Relaxed point defects in K2GeTeS2 (C2/m)

Each is one defect in a periodic cell, named by the atoms that it adds and removes. Nearby atoms may have rearranged, and its site needn't be the most stable one. Unless it was free, the lattice is the bulk crystal's, which may come from another functional.

Te in place of one K atom (Ge8K15S16Te9, charge +3), loosely relaxed in r2SCAN+rVV10:
48
Lattice="-5.7993 -6.8805 7.9621 5.7993 -6.8805 -7.9621 7.6052 -6.8805 7.963" pbc="T T T"
Te 4.642 -6.884 -4.712
K 7.878 -10.37 -2.889
S 4.044 -6.877 -2.343
Ge 6.172 -6.883 -1.584
K 3.892 -10.597 -1.057
S 6.579 -8.571 -0.23
S 6.827 -12.082 0.041
S -0.027 -8.679 0.208
S -0.04 -5.085 0.208
K 2.987 -13.772 1.008
K 2.685 -6.871 1.11
K 9.526 -10.344 1.161
Ge 7.345 -13.761 1.528
Ge 0.598 -10.47 1.472
Ge 0.597 -3.302 1.48
S 9.542 -13.761 1.783
S 2.701 -10.478 1.897
S 2.703 -3.313 1.893
K -1.205 -6.878 2.938
K 5.622 -10.344 3.006
Te 5.492 -6.887 3.209
Te 5.64 -13.763 3.388
Te -1.11 -10.691 3.433
Te -1.108 -3.062 3.44
Te 1.626 -13.756 4.16
Te 1.979 -6.877 4.498
Te 8.751 -17.157 4.684
Te 8.751 -10.363 4.683
K 8.555 -13.762 5.141
K 2.076 -10.264 5.076
S -1.666 -6.884 6.082
S 4.936 -17.11 6.175
S 4.937 -10.402 6.178
Ge 0.464 -6.881 6.515
Ge 7.056 -17.18 6.566
Ge 7.058 -10.34 6.568
K 4.818 -6.891 6.745
K 4.91 -13.759 6.826
K -1.907 -10.059 6.904
S 0.782 -12.075 7.734
S 7.59 -18.957 7.955
S 1.031 -8.56 8.003
S 7.602 -8.571 7.962
K 3.74 -10.299 9.13
Ge 1.363 -13.765 9.315
S 3.487 -13.763 9.634
K -0.177 -10.306 10.964
K 2.895 -13.762 12.932

Te in place of one K atom (Ge8K15S16Te9, charge -1), relaxed in r2SCAN+rVV10:
48
Lattice="-5.7993 -6.8805 7.9621 5.7993 -6.8805 -7.9621 7.6052 -6.8805 7.963" pbc="T T T"
Te 4.696 -6.92 -5.088
K 7.771 -10.311 -2.9
S 4.068 -6.901 -1.393
Ge 6.225 -6.891 -1.307
K 3.793 -10.309 -1.173
S 6.451 -12.028 -0.028
S 0.011 -8.633 -0.016
S 6.858 -8.596 0.157
K 9.436 -10.509 1.047
K 2.624 -13.757 1.25
Ge 0.54 -10.427 1.331
K 2.706 -6.886 1.341
Ge 0.544 -3.368 1.314
Ge 7.086 -13.767 1.483
S 9.253 -13.772 1.703
S 2.644 -10.377 1.824
S 2.645 -3.415 1.816
K 5.55 -10.341 2.859
K -1.115 -6.887 2.975
Te -1.143 -10.767 3.22
Te -1.15 -3.029 3.203
Te 5.497 -13.756 3.486
Te 5.621 -6.877 3.461
Te 8.707 -10.377 4.434
Te 8.712 -17.15 4.456
Te 1.917 -6.906 4.662
Te 2.146 -13.763 4.79
K 9.127 -13.764 4.802
K 1.963 -10.36 5.052
S 4.923 -17.171 6.097
S 4.924 -10.352 6.097
S -1.893 -6.882 6.066
Ge 7.07 -17.144 6.38
Ge 7.073 -10.395 6.364
Ge 0.218 -6.887 6.544
K -1.988 -10.336 6.77
K 4.894 -13.769 6.941
K 4.969 -6.907 6.94
S 7.679 -18.892 7.726
S 7.693 -8.656 7.718
S 7.635 -12.038 7.916
S 0.649 -8.623 7.938
S 1.036 -12.05 8.106
K 3.615 -10.16 9.006
Ge 1.537 -13.754 9.545
S 3.675 -13.738 9.919
K -0.242 -10.294 10.82
K 2.892 -13.761 13.028

Te in place of one K atom (Ge8K15S16Te9, charge -3), relaxed in r2SCAN+rVV10:
48
Lattice="-5.7993 -6.8805 7.9621 5.7993 -6.8805 -7.9621 7.6052 -6.8805 7.963" pbc="T T T"
K 4.891 -6.883 -5.21
K 7.639 -10.253 -2.855
S 4.173 -6.933 -1.942
Ge 6.33 -6.894 -1.488
K 3.553 -10.867 -0.848
S 0.21 -1.834 -0.153
S 0.215 -11.923 -0.147
S 6.696 -12.079 0.028
S 6.595 -8.674 0.331
K 3.282 -6.864 1.026
K 9.403 -10.242 1.129
Te 2.635 -13.743 1.401
Ge 0.529 -10.219 1.392
Ge 0.522 -3.538 1.387
Ge 7.336 -13.767 1.489
S 9.498 -13.77 1.729
S 2.559 -3.952 1.946
S 2.561 -9.787 1.952
K -0.921 -6.879 2.735
K 5.416 -10.401 2.942
Te -1.176 -10.345 3.277
Te -1.181 -3.418 3.269
Te 5.886 -13.768 3.53
Te 5.737 -6.89 3.595
Te 2.141 -13.755 4.183
Te 8.631 -17.167 4.502
Te 8.641 -10.349 4.497
Te 2.164 -6.88 4.649
K 8.932 -13.756 5.066
K 1.841 -10.381 5.11
S -1.617 -6.858 5.836
S 4.804 -17.199 6.144
S 4.809 -10.333 6.139
Ge 6.969 -17.165 6.441
Ge 6.974 -10.355 6.432
Ge 0.445 -6.873 6.475
K 4.712 -13.767 6.746
K 4.938 -6.883 6.853
K -2.261 -9.712 7.137
S 7.513 -15.436 7.861
S 7.517 -12.083 7.853
S 0.887 -8.563 7.978
S 0.775 -11.98 8.292
K 3.591 -10.398 9.084
Ge 1.447 -13.763 9.507
S 3.634 -13.757 9.748
K -0.381 -10.26 10.913
K 3.075 -13.76 12.978

Te in place of one K atom (Ge8K15S16Te9, charge +2, atomic moments summing to 0.6 μB), loosely relaxed in r2SCAN+rVV10:
48
Lattice="-5.7993 -6.8805 7.9621 5.7993 -6.8805 -7.9621 7.6052 -6.8805 7.963" pbc="T T T"
Te 4.792 -6.886 -4.686
K 7.877 -10.369 -2.866
S 4.216 -6.886 -2.353
Ge 6.342 -6.886 -1.55
K 3.875 -10.571 -1.081
S 6.688 -12.068 -0.068
S 6.56 -8.571 -0.094
S 0.006 -12.065 -0.009
S 0.016 -1.7 0.001
S -0.02 -8.672 0.186
S -0.031 -5.095 0.18
K 2.829 -13.769 1.042
K 2.755 -6.873 1.071
K 9.491 -10.392 1.182
Ge 7.233 -13.762 1.411
Ge 0.608 -10.448 1.47
Ge 0.609 -3.328 1.472
S 9.369 -13.762 1.754
S 2.715 -10.422 1.873
S 2.716 -3.363 1.871
K -1.231 -6.886 2.909
K 5.606 -10.339 3.012
Te 5.595 -13.764 3.338
Te 5.5 -6.883 3.31
Te -1.069 -10.72 3.423
Te -1.065 -3.052 3.428
Te 2.149 -13.764 4.469
Te 1.91 -6.879 4.452
Te 8.736 -17.164 4.672
Te 8.736 -10.352 4.674
K 8.688 -13.76 4.905
K 2.075 -10.27 5.093
S -1.796 -6.879 6.041
S 4.937 -17.144 6.199
S 4.937 -10.363 6.197
Ge 0.342 -6.877 6.433
Ge 7.061 -17.184 6.567
Ge 7.06 -10.334 6.568
K 4.927 -13.761 6.836
K 4.764 -6.871 6.787
K -1.923 -10.073 6.878
S 0.758 -12.079 7.865
S 0.887 -8.571 7.891
K 3.697 -10.25 9.139
Ge 1.353 -13.763 9.39
S 3.489 -13.763 9.688
K -0.193 -10.308 10.974
K 2.855 -13.76 12.944

Te in place of one K atom (Ge8K15S16Te9, charge -2, atomic moments summing to 0.6 μB), loosely relaxed in r2SCAN+rVV10:
48
Lattice="-5.7993 -6.8805 7.9621 5.7993 -6.8805 -7.9621 7.6052 -6.8805 7.963" pbc="T T T"
K 4.829 -6.886 -5.206
K 7.661 -10.253 -2.859
S 4.121 -7.042 -1.943
Ge 6.276 -6.924 -1.542
K 3.613 -10.748 -0.877
S 0.178 -1.832 -0.069
S 6.75 -12.079 0.02
S 0.183 -11.923 -0.049
S 6.657 -8.657 0.206
K 3.206 -6.851 1.01
K 9.422 -10.238 1.14
Ge 7.36 -13.779 1.439
Ge 0.48 -3.568 1.444
Te 3.281 -13.704 1.47
Ge 0.484 -10.184 1.46
S 9.494 -13.787 1.792
S 2.533 -3.943 1.949
S 2.528 -9.764 1.963
K -0.965 -6.882 2.767
K 5.417 -10.398 2.883
Te -1.208 -10.341 3.345
Te -1.212 -3.428 3.319
Te 5.834 -13.793 3.458
Te 5.716 -6.905 3.519
Te 2.095 -13.743 4.138
Te 8.624 -17.172 4.538
Te 8.636 -10.344 4.536
Te 2.136 -6.871 4.611
K 8.887 -13.755 5.098
K 1.861 -10.369 5.114
S -1.635 -6.825 5.88
S 4.84 -17.318 6.158
S 4.839 -10.222 6.151
Ge 6.986 -17.204 6.474
Ge 6.985 -10.319 6.461
Ge 0.444 -6.863 6.452
K 4.64 -13.759 6.737
K 4.893 -6.883 6.843
K -2.234 -9.725 7.126
S 7.438 -15.457 7.88
S 7.456 -12.066 7.863
S 0.924 -8.567 7.953
S 0.784 -12.025 8.159
K 3.59 -10.406 9.092
Ge 1.447 -13.766 9.453
S 3.621 -13.738 9.743
K -0.375 -10.304 10.866
K 3.048 -13.753 12.974

Te in place of one Ge atom (Ge7K16S16Te9, charge +2), loosely relaxed in r2SCAN+rVV10:
48
Lattice="-5.7993 -6.8805 7.9621 5.7993 -6.8805 -7.9621 7.6052 -6.8805 7.963" pbc="T T T"
K 4.535 -6.885 -5.31
K 7.943 -10.336 -2.987
Te 6.245 -6.885 -1.871
S 3.955 -6.897 -1.777
K 3.812 -10.422 -1.17
S 6.853 -8.576 -0.218
S 0.007 -12.026 0.032
S 0.011 -1.732 0.037
S 6.446 -12.066 0.05
S -0.047 -8.642 0.111
S -0.046 -5.117 0.096
K 2.752 -13.758 0.843
K 2.652 -6.886 1.183
K 9.594 -10.361 1.261
Ge 7.032 -13.759 1.41
Ge 0.597 -10.356 1.509
Ge 0.598 -3.41 1.505
S 2.734 -10.291 1.774
S 2.734 -3.477 1.774
S 9.119 -13.759 1.926
K -1.119 -6.887 2.912
K 5.543 -10.341 3.034
Te 5.512 -6.88 3.173
Te -0.977 -10.455 3.495
Te -0.977 -3.32 3.489
Te 5.751 -13.757 3.733
Te 2.987 -13.76 4.159
Te 8.671 -17.155 4.631
Te 8.672 -10.342 4.627
Te 1.979 -6.881 4.642
K 2.144 -10.31 4.974
K 8.716 -13.75 5.261
S -1.868 -6.88 5.965
S 4.913 -17.216 6.233
S 4.913 -10.293 6.23
Ge 0.226 -6.879 6.451
Ge 7.046 -17.194 6.562
Ge 7.046 -10.318 6.559
K -1.989 -10.217 6.792
K 4.755 -6.879 6.821
K 4.887 -13.758 7.08
S 1.037 -12.063 7.738
S 0.645 -8.573 8.015
K 3.789 -10.28 9.217
Ge 1.45 -13.756 9.334
S 3.531 -13.746 9.845
K -0.259 -10.3 11
K 2.778 -13.748 12.989

K in place of one S atom (Ge8K17S15Te8, charge +1), relaxed in r2SCAN+rVV10:
48
Lattice="-5.7993 -6.8805 7.9621 5.7993 -6.8805 -7.9621 7.6052 -6.8805 7.963" pbc="T T T"
K 4.923 -6.85 -5.723
K 3.033 -6.917 -3.174
K 7.93 -10.249 -2.891
Ge 5.955 -6.851 -1.583
K 4.102 -10.647 -0.975
S 6.84 -8.563 -0.128
S 6.931 -12.057 -0.049
S 0.212 -11.97 -0.02
S 0.114 -1.776 -0.034
S -0.1 -8.623 0.283
S -0.089 -5.131 0.323
K 2.745 -13.818 1.065
K 9.604 -10.249 1.235
K 2.784 -6.857 1.181
Ge 7.335 -13.764 1.464
Ge 0.641 -10.355 1.606
Ge 0.612 -3.363 1.61
S 9.468 -13.75 1.893
S 2.771 -10.185 1.872
S 2.752 -3.462 1.852
K 5.742 -10.337 2.928
K -1.158 -6.87 3.003
Te 5.398 -13.782 3.108
Te 5.607 -6.903 3.306
Te -1.055 -10.483 3.512
Te -1.071 -3.229 3.526
Te 1.853 -13.727 4.363
Te 2.019 -6.839 4.485
Te 8.852 -16.891 4.755
Te 8.88 -10.653 4.791
K 2.141 -10.327 5.066
K 7.431 -13.755 5.624
S 5.039 -17.159 6.183
S 5.041 -10.474 6.156
S -1.665 -6.891 6.201
Ge 0.498 -6.865 6.486
Ge 7.148 -17.105 6.629
Ge 7.142 -10.446 6.635
K 4.107 -13.781 6.826
K 4.683 -6.875 6.767
K -1.645 -10.034 6.968
S 1.064 -12.061 7.872
S 1.158 -8.568 7.884
K 3.822 -10.425 9.177
Ge 1.453 -13.771 9.332
S 3.565 -13.788 9.883
K -0.072 -10.351 10.9
K 2.936 -13.787 13

K in place of one S atom (Ge8K17S15Te8, charge +3), relaxed in r2SCAN+rVV10:
48
Lattice="-5.7993 -6.8805 7.9621 5.7993 -6.8805 -7.9621 7.6052 -6.8805 7.963" pbc="T T T"
K 4.755 -6.875 -6.077
K 3.418 -6.892 -3.219
K 7.933 -10.322 -2.872
K 3.818 -10.713 -1.029
S 6.614 -8.52 -0.249
S 0.441 -11.971 -0.075
S 0.39 -1.799 -0.094
S 6.627 -12.057 0.089
S -0.137 -8.667 0.266
S -0.14 -5.11 0.286
K 3.008 -13.87 0.959
K 9.54 -10.302 1.252
K 2.583 -6.881 1.284
Ge 7.112 -13.748 1.521
Ge 0.682 -10.384 1.588
Ge 0.668 -3.371 1.582
S 2.788 -10.117 1.929
S 2.785 -3.596 1.903
S 9.21 -13.773 2.033
K -1.201 -6.881 2.965
K 5.662 -10.305 3.074
Te 5.471 -6.851 3.241
Te 5.426 -13.728 3.536
Te -1.017 -10.632 3.484
Te -1.013 -3.109 3.489
Te 2.39 -13.717 4.214
Te 1.955 -6.848 4.627
Te 8.807 -16.916 4.686
Te 8.81 -10.64 4.699
K 2.131 -10.248 5.089
K 7.92 -13.784 5.631
S -1.788 -6.878 6.046
S 5.037 -17.365 6.268
Ge 0.908 -13.713 6.251
S 5.026 -10.209 6.265
Ge 0.324 -6.863 6.526
Ge 7.161 -17.166 6.611
Ge 7.149 -10.395 6.609
K 4.667 -6.895 6.757
K -1.931 -9.961 6.891
K 4.689 -13.742 6.985
S 0.981 -12.061 7.755
S 0.805 -8.553 8.05
K 3.752 -10.387 9.221
Ge 1.326 -13.767 9.337
S 3.438 -13.844 9.782
K -0.143 -10.286 11.039
K 2.839 -13.779 12.93

K in place of one S atom (Ge8K17S15Te8, charge -3), relaxed in r2SCAN+rVV10:
48
Lattice="-5.7993 -6.8805 7.9621 5.7993 -6.8805 -7.9621 7.6052 -6.8805 7.963" pbc="T T T"
K 4.545 -6.509 -4.861
K 7.655 -10.407 -2.907
S 4.039 -6.947 -1.748
Ge 6.226 -6.924 -1.507
K 4.046 -10.27 -1.145
K 1.342 -12.56 -0.419
S 6.828 -8.619 -0.146
S 6.663 -12.09 0.059
S -0.021 -5.043 0.057
K 2.509 -7.295 1.049
K 9.679 -10.12 1.146
K 3.517 -14.135 1.327
Ge 7.244 -13.742 1.474
Ge 0.527 -3.301 1.474
Ge 0.241 -10.63 1.627
S 2.584 -10.503 1.712
S 9.408 -13.79 1.787
S 2.649 -3.424 1.846
K 5.513 -10.202 2.806
K -0.95 -6.702 2.934
Te 5.116 -6.777 3.237
Te -1.217 -3.219 3.305
Te 5.83 -13.568 3.58
Te -1.09 -9.921 3.807
Te 1.903 -13.774 4.392
Te 2.414 -6.898 4.439
Te 8.735 -10.432 4.646
Te 8.592 -17.378 4.714
K 2.075 -10.29 4.912
K 8.734 -14.01 5.201
S 4.616 -16.879 6.033
S 4.866 -10.238 6.216
S -2.038 -6.689 6.213
Ge 0.195 -7.04 6.41
Ge 7.004 -10.297 6.489
Ge 6.637 -17.534 6.703
K 4.694 -13.755 6.689
K 4.759 -6.731 6.794
K -1.851 -10.62 6.972
S 1.074 -12.03 7.682
S 7.602 -8.513 7.892
S 7.292 -15.699 8.114
S 0.674 -8.679 8.349
K 3.552 -10.276 9.201
Ge 1.599 -13.683 9.404
S 3.85 -13.681 9.563
K -0.247 -10.239 11.09
K 2.909 -13.931 12.457

K in place of one S atom (Ge8K17S15Te8, charge +2, atomic moments summing to 0.6 μB), relaxed in r2SCAN+rVV10:
48
Lattice="-5.7993 -6.8805 7.9621 5.7993 -6.8805 -7.9621 7.6052 -6.8805 7.963" pbc="T T T"
K 4.958 -6.859 -5.888
K 3.205 -6.897 -3.275
K 7.928 -10.292 -2.857
Ge 6.279 -6.83 -1.668
K 3.9 -10.692 -0.967
S 6.681 -8.548 -0.189
S 0.309 -1.8 -0.081
S 0.429 -11.952 -0.047
S 6.745 -12.056 0.07
S -0.163 -8.651 0.268
S -0.133 -5.123 0.283
K 2.931 -13.904 1.025
K 9.573 -10.301 1.218
K 2.672 -6.849 1.278
Ge 7.242 -13.758 1.532
Ge 0.669 -10.341 1.603
Ge 0.643 -3.386 1.588
S 9.387 -13.776 1.887
S 2.772 -10.052 1.947
S 2.767 -3.578 1.899
K 5.687 -10.332 2.998
K -1.187 -6.877 2.991
Te 5.42 -13.767 3.35
Te 5.561 -6.878 3.276
Te -1.046 -10.565 3.488
Te -1.047 -3.183 3.495
Te 2.07 -13.714 4.276
Te 1.978 -6.843 4.602
Te 8.835 -16.886 4.708
Te 8.831 -10.658 4.706
K 2.113 -10.268 5.11
K 7.718 -13.779 5.646
S -1.74 -6.878 6.126
S 5.058 -17.364 6.219
S 5.031 -10.274 6.215
Ge 0.395 -6.858 6.545
Ge 7.167 -17.153 6.616
Ge 7.15 -10.416 6.602
K 4.726 -6.918 6.749
K 4.398 -13.686 6.853
K -1.832 -9.991 6.926
S 0.999 -12.062 7.817
S 0.935 -8.56 8.01
K 3.768 -10.353 9.195
Ge 1.388 -13.779 9.326
S 3.506 -13.835 9.794
K -0.103 -10.318 10.963
K 2.905 -13.775 12.942

K in place of one S atom (Ge8K17S15Te8, charge -4, atomic moments summing to 0.6 μB), loosely relaxed in r2SCAN+rVV10:
48
Lattice="-5.7993 -6.8805 7.9621 5.7993 -6.8805 -7.9621 7.6052 -6.8805 7.963" pbc="T T T"
K 4.57 -6.586 -4.909
K 7.68 -10.411 -2.913
S 4.006 -6.978 -1.76
Ge 6.188 -6.917 -1.493
K 4.061 -10.281 -1.119
K 1.338 -12.483 -0.431
S 6.792 -8.616 -0.128
S 6.728 -12.079 0.014
K 9.723 -9.999 1.108
K 2.497 -7.236 1.081
K 3.41 -14.36 1.307
Ge 7.242 -13.74 1.447
Ge 0.584 -3.329 1.466
Ge 0.256 -10.622 1.667
S 2.586 -10.438 1.738
S 9.398 -13.84 1.797
S 2.741 -3.625 1.912
K 5.502 -10.21 2.818
K -0.948 -6.699 2.884
Te 5.11 -6.789 3.283
Te -1.187 -3.285 3.414
Te 5.769 -13.597 3.509
Te -1.088 -9.927 3.838
Te 1.922 -13.73 4.442
Te 8.654 -10.482 4.517
Te 2.429 -6.907 4.51
Te 8.583 -17.358 4.777
K 2.053 -10.277 5
K 8.696 -13.986 5.198
S 4.631 -16.651 5.99
S 4.873 -10.241 6.196
S -2.032 -6.688 6.258
Ge 0.212 -7.015 6.404
Ge 7.04 -10.252 6.474
Ge 6.559 -17.481 6.724
K 4.829 -13.579 6.727
K 4.837 -6.914 6.82
K -2.034 -10.699 6.933
S 0.963 -12.009 7.717
S 7.637 -8.367 7.673
S 7.623 -11.987 7.887
S 7.301 -15.689 8.171
S 0.694 -8.676 8.291
K 3.612 -10.293 9.231
Ge 1.544 -13.674 9.421
S 3.807 -13.63 9.573
K -0.185 -10.271 11.049
K 2.921 -13.978 12.518

K in place of one Te atom (Ge8K17S16Te7, charge +1), loosely relaxed in r2SCAN+rVV10:
48
Lattice="-5.7993 -6.8805 7.9621 5.7993 -6.8805 -7.9621 7.6052 -6.8805 7.963" pbc="T T T"
K 4.278 -6.885 -4.884
K 7.778 -10.409 -2.645
Ge 6.073 -6.879 -1.703
S 3.858 -6.878 -1.603
K 3.757 -10.082 -0.943
S 6.411 -12.082 -0.081
S 6.722 -8.601 -0.084
S 0.337 -8.742 0.18
S 0.327 -5.022 0.175
K 3.024 -13.768 0.551
K 9.459 -10.274 1.197
Ge 7.081 -13.761 1.326
K 2.823 -6.881 1.27
S 9.225 -13.759 1.58
Ge 0.537 -10.546 1.601
Ge 0.536 -3.225 1.603
S 2.615 -10.98 2.115
S 2.614 -2.794 2.116
K -1.013 -6.886 2.718
K 5.606 -10.308 2.966
Te 5.634 -6.885 3.277
Te 5.659 -13.766 3.418
Te -1.097 -10.382 3.514
Te -1.098 -3.393 3.515
K 2.386 -13.765 3.766
Te 8.738 -17.194 4.642
Te 8.742 -10.321 4.642
Te 2.094 -6.878 4.584
K 8.741 -13.757 4.959
K 1.983 -10.225 5.31
S -1.795 -6.88 5.703
S 4.988 -16.908 6.235
S 4.989 -10.606 6.234
Ge 0.254 -6.88 6.33
Ge 7.122 -17.148 6.577
Ge 7.124 -10.368 6.576
K 4.895 -6.878 6.727
K 5.226 -13.755 7.018
K -2.036 -10.556 7.014
S 0.928 -12.041 7.877
S 0.614 -8.561 7.88
S 7.477 -18.941 7.966
S 7.476 -8.581 7.977
K 3.655 -10.373 9.158
Ge 1.461 -13.762 9.254
S 3.594 -13.765 9.704
K -0.196 -10.344 10.927
K 2.894 -13.763 12.834

K in place of one Te atom (Ge8K17S16Te7, charge +3), loosely relaxed in r2SCAN+rVV10:
48
Lattice="-5.7993 -6.8805 7.9621 5.7993 -6.8805 -7.9621 7.6052 -6.8805 7.963" pbc="T T T"
K 4.434 -6.876 -5.425
K 7.845 -10.513 -2.718
S 3.859 -6.977 -1.911
K 3.638 -10.517 -1.017
Ge 5.662 -6.939 -0.928
S 6.468 -12.086 -0.127
S 6.753 -8.615 -0.12
S 0.32 -8.766 0.21
S 0.315 -4.991 0.192
K 3.142 -13.768 0.683
K 2.66 -6.873 1.161
Ge 7.068 -13.759 1.321
K 9.626 -10.434 1.255
S 9.213 -13.755 1.577
Ge 0.551 -10.577 1.617
Ge 0.557 -3.192 1.616
S 2.617 -11.03 2.146
S 2.627 -2.757 2.148
K -0.984 -6.878 2.781
K 5.542 -10.31 3.053
Te 5.564 -6.833 3.156
Te 5.585 -13.731 3.381
Te -1.055 -10.499 3.561
Te -1.045 -3.263 3.562
K 2.234 -13.764 4.002
Te 2.079 -6.886 4.498
Te 8.681 -17.182 4.614
Te 8.68 -10.293 4.609
K 8.686 -13.734 4.748
K 2.044 -10.144 5.233
S -1.788 -6.91 5.756
S 4.962 -16.899 6.273
S 4.964 -10.588 6.276
Ge 0.29 -6.896 6.314
Ge 7.1 -17.14 6.585
Ge 7.105 -10.357 6.582
K 4.851 -6.888 6.673
K -2.147 -10.153 6.945
K 5.37 -13.748 7.002
S 0.985 -12.112 7.722
S 7.504 -18.945 7.94
S 0.678 -8.576 7.857
S 7.521 -8.567 7.954
K 3.82 -10.202 9.222
Ge 1.61 -13.759 9.41
S 3.697 -13.761 9.717
K -0.237 -10.258 11.019
K 2.851 -13.74 12.95

K in place of one Te atom (Ge8K17S16Te7, charge +2, atomic moments summing to 0.6 μB), loosely relaxed in r2SCAN+rVV10:
48
Lattice="-5.7993 -6.8805 7.9621 5.7993 -6.8805 -7.9621 7.6052 -6.8805 7.963" pbc="T T T"
K 4.359 -6.905 -5.187
K 7.825 -10.494 -2.67
S 3.813 -6.948 -1.756
Ge 5.933 -6.947 -1.428
K 3.672 -10.267 -0.964
S 6.402 -12.098 -0.137
S 6.705 -8.611 -0.061
S 0.356 -8.755 0.217
S 0.348 -5.001 0.176
K 3.155 -13.782 0.623
K 9.535 -10.332 1.226
K 2.81 -6.859 1.197
Ge 7.062 -13.748 1.308
S 9.208 -13.73 1.558
Ge 0.548 -10.576 1.616
Ge 0.559 -3.217 1.623
S 2.615 -11.038 2.142
S 2.633 -2.781 2.144
K -1 -6.898 2.739
K 5.552 -10.276 3.039
Te 5.608 -6.826 3.251
Te 5.622 -13.717 3.396
Te -1.077 -10.46 3.538
Te -1.066 -3.36 3.546
K 2.315 -13.784 3.884
Te 2.087 -6.907 4.531
Te 8.703 -17.162 4.632
Te 8.7 -10.271 4.628
K 8.726 -13.714 4.787
K 2.013 -10.194 5.283
S -1.803 -6.973 5.712
S 4.978 -16.861 6.271
S 4.982 -10.578 6.277
Ge 0.26 -6.919 6.299
Ge 7.113 -17.125 6.596
Ge 7.122 -10.343 6.595
K 4.871 -6.92 6.706
K 5.331 -13.73 7.025
K -2.096 -10.401 6.977
S 0.908 -12.091 7.799
S 0.647 -8.577 7.876
S 7.472 -18.939 7.951
S 7.5 -8.567 8.002
K 3.723 -10.294 9.199
Ge 1.499 -13.751 9.318
S 3.614 -13.729 9.694
K -0.219 -10.269 11.006
K 2.873 -13.715 12.891

Ge in place of one S atom (Ge9K16S15Te8, charge -2), relaxed in r2SCAN+rVV10:
48
Lattice="-5.7993 -6.8805 7.9621 5.7993 -6.8805 -7.9621 7.6052 -6.8805 7.963" pbc="T T T"
K 4.678 -6.816 -5.011
K 7.788 -10.318 -2.864
S 4.008 -6.886 -1.796
Ge 6.148 -6.874 -1.458
K 3.59 -10.396 -1.134
S 6.702 -12.028 -0.005
S 0.009 -8.62 0.006
S 6.698 -8.577 -0.004
S 0.015 -1.857 0.017
K 9.816 -10.396 1.12
K 2.746 -6.98 1.139
K 2.817 -13.722 1.192
Ge 0.585 -10.436 1.41
Ge 7.268 -13.731 1.454
Ge 0.537 -3.531 1.474
S 9.414 -13.691 1.758
S 2.677 -3.543 1.827
S 2.733 -10.127 1.922
K 5.622 -10.32 2.861
K -1.104 -6.924 2.883
Te 5.614 -13.74 3.375
Te 5.589 -6.881 3.359
Te -1.126 -3.472 3.389
Te -0.984 -10.239 3.534
Te 8.591 -17.109 4.422
Te 2.018 -13.759 4.595
Te 8.736 -10.333 4.573
Te 1.99 -6.853 4.571
K 2.064 -10.297 5.041
K 8.709 -13.793 5.075
S 4.874 -16.962 6.031
S 4.934 -10.372 6.134
S -1.807 -6.814 6.202
Ge 7.017 -17.295 6.543
Ge 7.075 -10.382 6.491
Ge 0.34 -6.85 6.497
K 4.864 -13.821 6.815
K -1.924 -10.296 6.823
K 4.777 -6.847 6.764
Ge 7.595 -19.177 7.946
S 7.593 -12.098 7.949
S 0.905 -12.042 7.959
S 0.9 -8.559 7.958
K 3.728 -10.297 9.097
Ge 1.458 -13.758 9.411
S 3.599 -13.77 9.749
K -0.254 -10.304 10.879
K 2.931 -13.682 12.96

Ge in place of one S atom (Ge9K16S15Te8, charge -1, atomic moments summing to 0.4 μB), relaxed in r2SCAN+rVV10:
48
Lattice="-5.7993 -6.8805 7.9621 5.7993 -6.8805 -7.9621 7.6052 -6.8805 7.963" pbc="T T T"
K 4.663 -6.89 -4.983
K 7.787 -10.312 -2.895
S 4.019 -6.884 -1.797
Ge 6.157 -6.871 -1.466
K 3.775 -10.327 -1.135
S 6.703 -12.043 -0.007
S 0.01 -8.583 0.018
S 6.699 -8.566 -0.003
S 0.018 -1.827 0.026
K 9.638 -10.326 1.124
K 2.766 -6.949 1.141
K 2.85 -13.822 1.189
Ge 0.618 -10.374 1.412
Ge 7.263 -13.734 1.459
Ge 0.541 -3.52 1.47
S 9.4 -13.725 1.789
S 2.682 -3.521 1.817
S 2.763 -10.151 1.871
K 5.621 -10.308 2.891
K -1.109 -6.945 2.864
Te 5.629 -13.728 3.385
Te -1.034 -10.306 3.426
Te 5.595 -6.867 3.367
Te -1.116 -3.496 3.388
Te 8.643 -17.147 4.537
Te 2.011 -13.754 4.583
Te 8.723 -10.335 4.572
Te 1.977 -6.853 4.567
K 2.058 -10.3 4.995
K 8.715 -13.785 5.091
S 4.842 -16.961 6.079
S 4.93 -10.334 6.147
S -1.794 -6.86 6.172
Ge 6.981 -17.219 6.541
Ge 7.071 -10.358 6.494
Ge 0.343 -6.858 6.495
K 4.841 -13.78 6.815
K -1.909 -10.331 6.797
K 4.742 -6.949 6.769
Ge 7.588 -19.129 7.935
S 7.595 -12.072 7.939
S 0.905 -12.05 7.954
S 0.905 -8.552 7.962
K 3.716 -10.335 9.129
Ge 1.447 -13.75 9.415
S 3.585 -13.755 9.749
K -0.247 -10.293 10.921
K 2.948 -13.738 12.927

Ge in place of one K atom (Ge9K15S16Te8, charge +3), loosely relaxed in r2SCAN+rVV10:
48
Lattice="-5.7993 -6.8805 7.9621 5.7993 -6.8805 -7.9621 7.6052 -6.8805 7.963" pbc="T T T"
Te 4.613 -9.361 -4.743
Ge 5.21 -6.872 -4.13
K 7.809 -10.386 -2.841
S 4.243 -6.88 -2.052
Ge 6.346 -6.885 -1.255
K 3.738 -10.564 -1.132
S 6.528 -12.076 -0.059
S 6.674 -8.596 0.098
S 0.033 -8.805 0.276
S -0.011 -4.961 0.276
K 3.141 -13.789 0.938
K 9.352 -10.477 1.077
K 2.767 -6.814 1.122
Ge 0.597 -10.718 1.347
Ge 0.599 -3.063 1.347
Ge 7.168 -13.761 1.414
S 9.301 -13.764 1.695
S 2.65 -3.087 1.94
S 2.64 -10.756 1.961
K -1.077 -6.895 2.815
K 5.534 -10.347 2.984
Te -1.202 -11.273 3.213
Te 5.622 -13.767 3.41
Te 5.522 -6.884 3.414
Te 8.687 -17.106 4.546
Te 1.946 -13.749 4.536
Te 8.68 -10.428 4.545
Te 2.002 -6.878 4.504
K 8.774 -13.768 4.817
K 2.001 -10.239 5.122
S -1.774 -6.878 5.858
S 4.922 -17.024 6.185
S 4.918 -10.463 6.181
Ge 0.325 -6.88 6.405
Ge 7.053 -17.152 6.47
Ge 7.05 -10.362 6.47
K -2.047 -10.078 6.797
K 4.84 -6.893 6.837
K 4.993 -13.747 6.898
S 7.673 -19.011 7.657
S 7.7 -8.516 7.665
S 0.728 -8.567 7.902
S 0.872 -12.055 8.062
K 3.557 -10.174 9.045
Ge 1.475 -13.766 9.586
S 3.613 -13.766 9.784
K -0.259 -10.303 10.952
K 2.909 -13.763 12.916
